Relaxed structures from a DFT study of the etch step (*O)2SiF2 + HCl(g) → (*O)SiClF2 + *OH (HCl breaking the Si-O back bond) on α-quartz SiO2(0001) with 9.7 F per nm²

They can include metastable forms, forms that only their symmetry keeps from distorting, and reference structures, such as a clean host or a free molecule. Many lattices were held, and may come from another functional. Learned potentials proposed many of the starting structures, and made any amorphous part.

A slab (1 Cl, 14 F, 15 H, 70 O and 35 Si atoms), relaxed in r2SCAN+rVV10 with the first 56 atoms held:
135
Lattice="12.8783 0 0 -6.4392 11.153 0 0 0 25" pbc="T T F"
O 4.898 0.035 6
H 0.004 0.703 6.009
O 0.299 1.628 6
H 8.283 2.296 6.009
O 8.578 3.221 6
H 3.683 3.89 6.009
O 3.978 4.815 6
H -0.916 5.483 6.009
O -0.621 6.408 6
H 7.363 7.076 6.009
O 7.658 8.001 6
H 2.764 8.669 6.009
O 3.058 9.595 6
H -1.836 10.263 6.009
H 6.634 0.006 6.192
H 2.035 1.599 6.192
H 10.314 3.192 6.192
H 5.714 4.786 6.192
H 1.115 6.379 6.192
H -3.484 7.972 6.192
H 4.794 9.565 6.192
O 7.541 0.274 6.441
O 2.942 1.867 6.441
O -1.658 3.46 6.441
O 6.621 5.053 6.441
O 2.022 6.647 6.441
O -2.578 8.24 6.441
O 5.701 9.833 6.441
Si 4.106 0.968 7.098
Si -0.493 2.562 7.098
Si 7.786 4.155 7.098
Si 3.187 5.748 7.098
Si -1.413 7.341 7.098
Si 6.866 8.935 7.098
Si 2.267 10.528 7.098
O 9.677 0.513 7.697
O 5.077 2.107 7.697
O 0.478 3.7 7.697
O 8.757 5.293 7.697
O 4.157 6.887 7.697
O -0.442 8.48 7.697
O -5.042 10.073 7.697
O -0.869 1.538 8.291
O 7.41 3.131 8.291
O 2.81 4.724 8.291
O -1.789 6.317 8.291
O 6.49 7.911 8.291
O 1.891 9.504 8.291
O -2.709 11.097 8.291
Si 10.744 0.739 8.89
Si 6.144 2.333 8.89
Si 1.545 3.926 8.89
Si -3.054 5.519 8.89
Si 5.225 7.113 8.89
Si 0.625 8.706 8.89
Si -3.974 10.299 8.89
O 6.614 0.918 9.507
O 2.052 2.53 9.522
O 10.334 4.109 9.483
O 5.732 5.703 9.485
O 1.128 7.297 9.486
O -3.474 8.892 9.499
O 4.799 10.471 9.47
O 10.06 1.577 10.093
O 5.447 3.17 10.086
O 0.843 4.772 10.083
O 9.132 6.357 10.09
O 4.483 7.932 10.063
O -0.082 9.539 10.088
O -4.669 11.15 10.073
Si 4.422 9.43 10.649
Si 1.724 1.476 10.71
Si 10.013 3.077 10.686
Si 5.398 4.669 10.68
Si 0.803 6.266 10.687
Si -3.819 7.853 10.692
Si -0.144 11.029 10.702
O 2.939 9.723 11.209
O 0.257 1.756 11.316
O 8.541 3.347 11.284
O 3.934 4.935 11.297
O -0.661 6.55 11.306
O 7.583 8.114 11.282
O 4.839 0.118 11.358
O 7.379 0.081 11.884
O 2.816 1.647 11.9
O -1.782 3.283 11.871
O 6.488 4.861 11.858
O 1.899 6.465 11.861
O -2.737 8.049 11.888
O 5.455 9.584 11.867
Si 6.839 8.985 12.438
Si 2.269 10.518 12.447
Si 4.109 0.94 12.544
Si -0.479 2.569 12.502
Si 7.803 4.164 12.469
Si 3.215 5.77 12.482
Si -1.408 7.358 12.491
O -5.204 10.28 12.873
O 9.704 0.485 13.041
O 0.509 3.693 13.115
O 8.774 5.301 13.074
O 4.208 6.896 13.075
O -0.435 8.493 13.112
H -4.268 10.24 13.103
O 5.084 2.045 13.198
O 1.937 9.474 13.632
O -0.893 1.58 13.706
O 7.43 3.144 13.659
O 2.832 4.768 13.688
O -1.783 6.343 13.688
O 6.528 7.989 13.677
O -2.765 11.037 13.711
Si 10.785 0.659 14.223
Si 1.644 3.855 14.245
Si -3.016 5.487 14.244
Si 5.337 7.068 14.217
Si 0.734 8.6 14.218
Si 6.276 2.228 14.271
F 6.9 0.825 14.625
F 2.251 2.453 14.636
F 5.922 5.658 14.612
F 1.269 7.17 14.6
F 10.398 4.09 14.73
F 4.917 10.413 14.66
F -2.575 9.025 15.249
Si -2.874 10.569 15.258
F 10.1 1.29 15.48
F 1.024 4.457 15.548
F 9.203 6.204 15.469
F 4.687 7.671 15.506
F 0.183 9.251 15.53
F 5.707 2.856 15.584
F 4.642 0.174 16.103
Cl -4.681 10.842 16.059

A slab (1 Cl, 14 F, 15 H, 70 O and 35 Si atoms), relaxed in r2SCAN+rVV10 with the first 56 atoms held:
135
Lattice="12.8783 0 0 -6.4392 11.153 0 0 0 25" pbc="T T F"
O 4.898 0.035 6
H 0.004 0.703 6.009
O 0.299 1.628 6
H 8.283 2.296 6.009
O 8.578 3.222 6
H 3.683 3.89 6.009
O 3.978 4.815 6
H -0.916 5.483 6.009
O -0.621 6.408 6
H 7.363 7.076 6.009
O 7.658 8.001 6
H 2.764 8.669 6.009
O 3.058 9.595 6
H -1.836 10.263 6.009
H 6.634 0.006 6.192
H 2.035 1.599 6.192
H 10.314 3.192 6.192
H 5.714 4.786 6.192
H 1.115 6.379 6.192
H -3.484 7.972 6.192
H 4.794 9.565 6.192
O 7.541 0.274 6.441
O 2.942 1.867 6.441
O -1.658 3.46 6.441
O 6.621 5.054 6.441
O 2.022 6.647 6.441
O -2.578 8.24 6.441
O 5.701 9.833 6.441
Si 4.106 0.968 7.098
Si -0.493 2.562 7.098
Si 7.786 4.155 7.098
Si 3.186 5.748 7.098
Si -1.413 7.342 7.098
Si 6.866 8.935 7.098
Si 2.267 10.528 7.098
O 9.677 0.514 7.697
O 5.077 2.107 7.697
O 0.478 3.7 7.697
O 8.757 5.293 7.697
O 4.157 6.887 7.697
O -0.442 8.48 7.697
O -5.042 10.073 7.697
O -0.869 1.538 8.291
O 7.41 3.131 8.291
O 2.81 4.724 8.291
O -1.789 6.317 8.291
O 6.49 7.911 8.291
O 1.891 9.504 8.291
O -2.709 11.097 8.291
Si 10.744 0.739 8.89
Si 6.144 2.333 8.89
Si 1.545 3.926 8.89
Si -3.054 5.519 8.89
Si 5.224 7.113 8.89
Si 0.625 8.706 8.89
Si -3.974 10.299 8.89
O 6.612 0.918 9.506
O 2.052 2.526 9.516
O 10.325 4.108 9.49
O 5.732 5.706 9.488
O 1.126 7.295 9.484
O -3.462 8.894 9.492
O 4.8 10.473 9.475
O 10.054 1.574 10.093
O 5.449 3.175 10.083
O 0.848 4.766 10.086
O 9.128 6.365 10.086
O 4.487 7.935 10.067
O -0.079 9.537 10.089
O -4.678 11.144 10.073
Si 1.726 1.472 10.704
Si 10.001 3.073 10.688
Si 5.404 4.669 10.684
Si 0.807 6.262 10.685
Si -3.797 7.863 10.693
Si 4.431 9.432 10.656
Si -0.151 11.028 10.7
O 2.952 9.724 11.23
O 4.827 0.108 11.346
O 0.255 1.753 11.308
O 8.534 3.335 11.301
O 3.94 4.934 11.302
O -0.655 6.525 11.308
O 7.613 8.155 11.292
O 7.378 0.083 11.88
O 2.801 1.642 11.904
O -1.792 3.275 11.872
O 6.497 4.872 11.858
O 1.905 6.467 11.856
O -2.708 8.039 11.876
O 5.476 9.59 11.866
Si 4.124 0.968 12.525
Si -0.478 2.576 12.488
Si 7.808 4.175 12.479
Si 3.216 5.769 12.482
Si -1.391 7.349 12.489
Si 6.855 8.987 12.455
Si 2.267 10.53 12.451
O -5.078 10.203 12.925
O 9.7 0.506 13.043
O 5.122 2.139 13.04
O 0.498 3.706 13.102
O 8.793 5.31 13.066
O 4.203 6.898 13.078
O -0.399 8.476 13.091
O -0.865 1.563 13.69
O 7.433 3.184 13.696
O 2.826 4.768 13.688
O -1.764 6.344 13.697
O 6.515 7.996 13.689
O 1.94 9.507 13.656
H -5.342 10.669 13.73
O 3.82 0.032 13.8
Si 10.789 0.673 14.215
Si 6.221 2.277 14.212
Si 1.623 3.873 14.242
Si -2.991 5.471 14.236
Si 5.323 7.073 14.225
Si 0.747 8.6 14.216
F 6.789 0.861 14.608
F 5.911 5.667 14.627
F 1.313 7.183 14.6
F 4.939 10.428 14.644
F 2.204 2.465 14.651
F 10.431 4.061 14.679
F -2.686 8.937 15.045
Si -2.878 10.489 15.209
F 10.129 1.302 15.485
F 5.559 2.885 15.493
F 0.991 4.494 15.53
F 9.232 6.142 15.489
F 4.671 7.685 15.509
F 0.156 9.226 15.522
Cl -4.727 10.804 15.964
F -1.861 11.033 16.267
